Relaxed surfaces of Ti4InC2 (Cmcm)

Miller indices refer to the conventional cell with roughly a = 3.3 Å, b = 10.9 Å, c = 11.4 Å. A slab's termination, or an adsorbate's site, needn't be the most stable one. Unless it was free, the lattice is the bulk crystal's, which may come from another functional.

A (001) slab (8 C, 4 In and 16 Ti atoms), relaxed in r2SCAN with the first 10 atoms held:
28
Lattice="5.619 0 0 1.8088 6.1141 0 0 0 24.303" pbc="T T F"
In 4.499 0.331 11.297
Ti 1.455 1.232 11.297
In 5.403 3.388 11.297
Ti 2.359 4.289 11.297
Ti 3.525 2.282 13.006
Ti 4.43 5.339 13.006
C 1.837 1.119 13.467
C 2.742 4.176 13.467
Ti 0 0 14.125
Ti 0.904 3.057 14.125
Ti 3.036 0.765 7.345
Ti 3.94 3.822 7.345
C 4.658 1.946 7.836
C 5.563 5.003 7.836
Ti 5.599 0.006 8.567
Ti 6.504 3.063 8.567
C 1.822 1.123 9.059
C 2.726 4.18 9.059
Ti 3.486 2.294 9.602
Ti 4.391 5.351 9.602
C 4.677 1.941 14.736
C 5.581 4.998 14.736
Ti 2.957 0.787 15.277
Ti 3.862 3.844 15.277
Ti 5.174 1.794 16.697
Ti 6.078 4.851 16.697
In 2.211 2.67 17.314
In 3.116 5.727 17.314

A (130) slab (24 C, 12 In and 48 Ti atoms), relaxed in r2SCAN:
84
Lattice="7.2042 0 0 0 11.3125 0 0 0 28.1724" pbc="T T F"
In 2.216 2.828 7.086
Ti 4.286 1.002 7.635
Ti 4.286 4.654 7.635
Ti 6.693 2.828 7.753
C 6.283 0.688 7.948
C 6.283 4.968 7.948
C 3.426 6.364 8.324
C 3.426 10.604 8.324
Ti 1.255 0.102 8.358
Ti 1.255 5.554 8.358
In 0.409 8.484 8.539
Ti 3.089 8.484 8.602
Ti 5.448 6.8 8.744
Ti 5.448 10.169 8.744
In 4.174 2.828 9.661
Ti 1.477 2.828 9.948
Ti 6.348 1.127 10.022
Ti 6.348 4.53 10.022
C 1.243 0.663 10.308
C 1.243 4.993 10.308
Ti 3.398 0.008 10.553
Ti 3.398 5.649 10.553
C 5.497 6.332 10.775
C 5.497 10.636 10.775
Ti 0.325 6.804 11.026
Ti 5.188 8.484 11.022
Ti 0.325 10.165 11.026
In 2.49 8.484 11.257
In 6.372 2.828 12.179
Ti 1.32 1.105 12.331
Ti 1.32 4.551 12.331
Ti 3.655 2.828 12.373
C 3.355 0.658 12.664
C 3.355 4.998 12.664
Ti 5.501 5.661 12.887
Ti 5.501 11.308 12.887
C 0.437 6.327 13.105
C 0.437 10.642 13.105
Ti 0.127 8.484 13.346
Ti 2.448 6.781 13.467
Ti 2.448 10.187 13.467
In 4.619 8.484 13.685
In 1.279 2.828 14.487
Ti 3.45 1.125 14.705
Ti 3.45 4.531 14.705
Ti 5.771 2.828 14.826
C 5.461 0.67 15.067
C 5.461 4.986 15.067
Ti 0.397 0.005 15.285
Ti 0.397 5.652 15.285
C 2.543 6.315 15.509
C 2.543 10.654 15.509
Ti 4.578 6.761 15.841
Ti 2.243 8.484 15.8
Ti 4.578 10.207 15.841
In 6.73 8.484 15.993
In 3.408 2.828 16.915
Ti 5.573 1.148 17.146
Ti 0.71 2.828 17.15
Ti 5.573 4.509 17.146
C 0.401 0.676 17.397
C 0.401 4.98 17.397
Ti 2.499 5.664 17.619
Ti 2.499 11.305 17.619
C 4.655 6.32 17.864
C 4.655 10.649 17.864
Ti 6.754 6.783 18.151
Ti 4.421 8.484 18.224
Ti 6.754 10.186 18.151
In 1.724 8.484 18.513
Ti 0.449 1.144 19.428
Ti 0.449 4.513 19.428
Ti 2.808 2.828 19.57
In 5.488 2.828 19.632
C 2.471 0.709 19.849
C 2.471 4.947 19.849
Ti 4.642 5.758 19.814
Ti 4.642 11.211 19.814
C 6.818 6.344 20.224
C 6.818 10.625 20.224
Ti 6.409 8.484 20.419
Ti 1.611 6.658 20.538
Ti 1.611 10.311 20.538
In 3.681 8.484 21.083

A (023) slab (32 C, 16 In and 64 Ti atoms), relaxed in r2SCAN:
112
Lattice="6.376 0 0 1.594 19.7298 0 0 0 27.0577" pbc="T T F"
Ti 4.782 14.716 7.7
Ti 1.594 14.754 7.729
Ti 4.782 19.617 7.796
Ti 3.266 16.983 7.965
Ti 6.298 16.983 7.965
Ti 1.594 10.295 8.26
Ti 4.782 10.297 8.259
In 3.189 2.631 8.622
C 3.189 9.083 8.631
C 6.376 9.082 8.631
In 3.186 12.633 8.569
In 6.378 12.634 8.57
In 6.375 2.582 8.725
C 3.27 18.899 8.842
C 6.293 18.899 8.843
C 4.782 16.151 9.146
C 1.594 16.253 9.069
Ti 1.592 7.647 9.184
Ti 4.785 7.651 9.185
C 3.188 6.162 9.3
C 6.376 6.161 9.293
Ti 1.599 4.799 9.509
Ti 4.777 4.801 9.505
Ti 1.594 18.231 9.824
Ti 4.781 18.024 10.051
Ti 4.713 0.85 10.262
Ti 1.663 0.853 10.256
Ti 3.186 15.322 10.449
Ti 6.378 15.321 10.448
Ti 3.189 10.121 10.611
Ti 6.375 10.122 10.611
Ti 1.595 12.496 10.934
Ti 4.781 12.492 10.933
Ti 3.183 6.105 11.403
Ti 6.382 6.103 11.396
C 1.595 4.776 11.686
C 4.781 4.783 11.667
C 1.594 14.491 11.76
C 4.782 14.485 11.762
Ti 3.191 3.235 11.957
Ti 6.373 3.254 11.967
In 1.594 8.328 11.971
In 4.783 8.329 11.969
C 3.189 11.695 12.094
C 6.375 11.696 12.093
In 3.113 17.904 12.162
In 6.45 17.91 12.162
C 1.597 1.704 12.263
C 4.779 1.695 12.27
Ti 3.179 0.357 12.633
Ti 6.385 0.411 12.617
Ti 3.19 13.677 12.849
Ti 6.374 13.677 12.848
Ti 1.592 16.013 13.344
Ti 4.784 16.069 13.295
Ti 1.595 10.903 13.528
Ti 4.781 10.899 13.529
Ti 4.784 5.789 13.714
Ti 1.592 5.733 13.762
Ti 3.186 8.125 14.209
Ti 6.378 8.125 14.209
Ti 1.603 1.715 14.424
Ti 4.774 1.661 14.441
C 3.185 0.369 14.795
C 6.379 0.378 14.788
In 3.263 3.898 14.895
In 6.302 3.892 14.896
C 3.187 10.107 14.963
C 6.377 10.107 14.964
In 1.593 13.473 15.088
In 4.783 13.474 15.087
Ti 6.379 18.548 15.09
Ti 3.185 18.567 15.101
C 1.594 7.318 15.295
C 4.783 7.312 15.298
C 1.595 17.02 15.391
C 4.781 17.026 15.372
Ti 3.194 15.697 15.655
Ti 6.371 15.699 15.662
Ti 1.595 9.31 16.124
Ti 4.781 9.307 16.123
Ti 3.187 11.682 16.446
Ti 6.377 11.681 16.446
Ti 3.19 6.481 16.609
Ti 6.374 6.482 16.609
Ti 3.119 1.22 16.801
Ti 6.446 1.223 16.796
Ti 1.595 3.779 17.007
Ti 4.782 3.572 17.234
Ti 4.777 17.003 17.549
Ti 1.599 17.001 17.553
C 3.188 15.64 17.758
C 6.376 15.641 17.765
C 1.594 5.652 17.912
Ti 1.591 14.151 17.873
Ti 4.785 14.155 17.873
C 4.782 5.55 17.989
C 3.106 2.904 18.215
C 6.459 2.904 18.214
In 6.377 19.221 18.332
C 3.188 12.719 18.426
C 6.376 12.72 18.426
In 3.187 19.171 18.435
In 3.19 9.168 18.488
In 6.374 9.168 18.487
Ti 1.594 11.505 18.798
Ti 4.782 11.506 18.797
Ti 3.11 4.819 19.092
Ti 6.454 4.819 19.092
Ti 1.594 2.186 19.262
Ti 4.782 7.048 19.329
Ti 1.594 7.086 19.358

A (025) slab (40 C, 20 In and 80 Ti atoms, net moment 0.8 μB), relaxed in r2SCAN:
140
Lattice="6.376 0 0 -1.594 29.2195 0 0 0 25.1372" pbc="T T F"
In 1.586 7.08 7.088
In 4.791 7.08 7.086
Ti 0.09 26.234 7.531
Ti 3.099 26.234 7.531
Ti 1.595 28.878 7.735
Ti 0 9.143 8.307
Ti 3.188 9.139 8.305
Ti -0.001 14.817 8.344
Ti 3.188 14.818 8.343
Ti -0.001 5.202 8.445
Ti 3.189 5.224 8.437
C 1.594 10.525 8.388
C 4.782 10.526 8.387
C 1.594 13.544 8.423
C 4.782 13.544 8.422
C 4.782 25.374 8.364
C 1.594 25.261 8.466
Ti 0 12.024 8.607
Ti 3.188 12.024 8.607
C 0.086 27.994 8.651
C 3.103 27.994 8.652
Ti -0.001 19.243 8.764
Ti 3.188 19.242 8.764
In 3.189 2.248 8.991
In 0 2.18 9.128
In 1.594 17.018 9.179
In 4.782 17.018 9.179
Ti 1.596 21.395 9.426
Ti 4.783 21.396 9.427
Ti 4.783 27.197 9.519
Ti -0.005 24.365 9.703
Ti 3.191 24.362 9.701
Ti 1.594 26.996 9.733
Ti 1.663 0.21 10.377
Ti 4.714 0.21 10.377
C 0 5.54 10.436
C 3.188 5.529 10.444
Ti 1.595 7.127 10.433
Ti 4.781 7.128 10.434
C 0 8.684 10.438
C 3.188 8.692 10.422
Ti 1.59 10.042 10.424
Ti 4.786 10.044 10.424
C 0 20.409 10.411
C 3.19 20.409 10.411
Ti 1.595 4.111 10.467
Ti 4.781 4.111 10.468
Ti 1.597 14.191 10.605
Ti 4.78 14.19 10.607
C 1.594 23.195 10.626
C 4.782 23.194 10.626
In 0.003 12.104 11.459
In 3.185 12.106 11.46
Ti 0 16.455 11.482
Ti 3.188 16.457 11.481
Ti 0.006 22.174 11.537
Ti 3.182 22.173 11.538
Ti 1.594 19.281 11.574
Ti 4.783 19.28 11.575
In -0.074 26.449 11.772
In 3.262 26.449 11.771
C 1.594 15.414 12.402
C 4.782 15.415 12.4
C 1.596 0.649 12.538
C 4.781 0.649 12.537
Ti 0 5.103 12.5
Ti 3.188 5.058 12.508
Ti 4.782 24.339 12.524
Ti 1.594 24.407 12.499
Ti 0 2.206 12.583
Ti 3.188 2.177 12.555
C 1.593 3.733 12.602
C 4.784 3.733 12.602
Ti -0.002 9.194 12.639
Ti 3.191 9.261 12.613
Ti 1.594 28.499 12.64
Ti 4.782 28.545 12.63
C -0.001 18.183 12.741
C 3.189 18.184 12.741
In 1.668 7.154 13.367
In 4.708 7.153 13.37
Ti 1.588 11.432 13.605
Ti 4.788 11.43 13.595
Ti -0.002 14.316 13.567
Ti 3.19 14.316 13.566
Ti 1.595 17.145 13.659
Ti 4.782 17.142 13.663
In 1.594 21.497 13.678
In 4.783 21.496 13.677
C 0 10.405 14.506
C 3.187 10.406 14.507
Ti -0.001 19.411 14.529
Ti 3.19 19.412 14.529
Ti 1.593 0.271 14.672
Ti 4.784 0.271 14.672
C 1.595 13.191 14.736
C 4.781 13.195 14.727
Ti 0.005 23.559 14.713
Ti 3.184 23.559 14.713
C 1.594 24.917 14.701
C 4.782 24.91 14.716
Ti 0 26.475 14.707
Ti 3.189 26.475 14.706
C 1.594 28.063 14.704
C 4.782 28.073 14.694
Ti 1.527 4.174 14.762
Ti 4.849 4.175 14.762
Ti 0.001 6.607 15.405
Ti 1.598 9.238 15.436
Ti 4.777 9.248 15.445
Ti 3.188 6.405 15.618
Ti -0.014 12.191 15.726
Ti 3.202 12.191 15.725
In 3.189 2.203 16.011
In 0.007 16.579 15.962
In 3.182 16.579 15.961
In 0 2.137 16.15
Ti 1.595 14.336 16.388
Ti 4.782 14.37 16.368
C 1.507 5.61 16.486
C 4.868 5.609 16.485
Ti 1.594 21.576 16.53
Ti 4.782 21.575 16.531
C 0.001 8.339 16.674
C 0 20.055 16.714
C 3.189 20.055 16.713
C 0 23.075 16.749
C 3.189 23.075 16.749
Ti 1.595 28.402 16.696
Ti 4.782 28.376 16.701
C 3.188 8.228 16.773
Ti 1.595 18.783 16.794
Ti 4.783 18.778 16.789
Ti 1.594 24.457 16.831
Ti 4.782 24.46 16.833
Ti -0.001 4.725 17.407
Ti 1.506 7.368 17.608
Ti 4.871 7.366 17.608
In 0.01 26.521 18.049
In 3.179 26.522 18.05
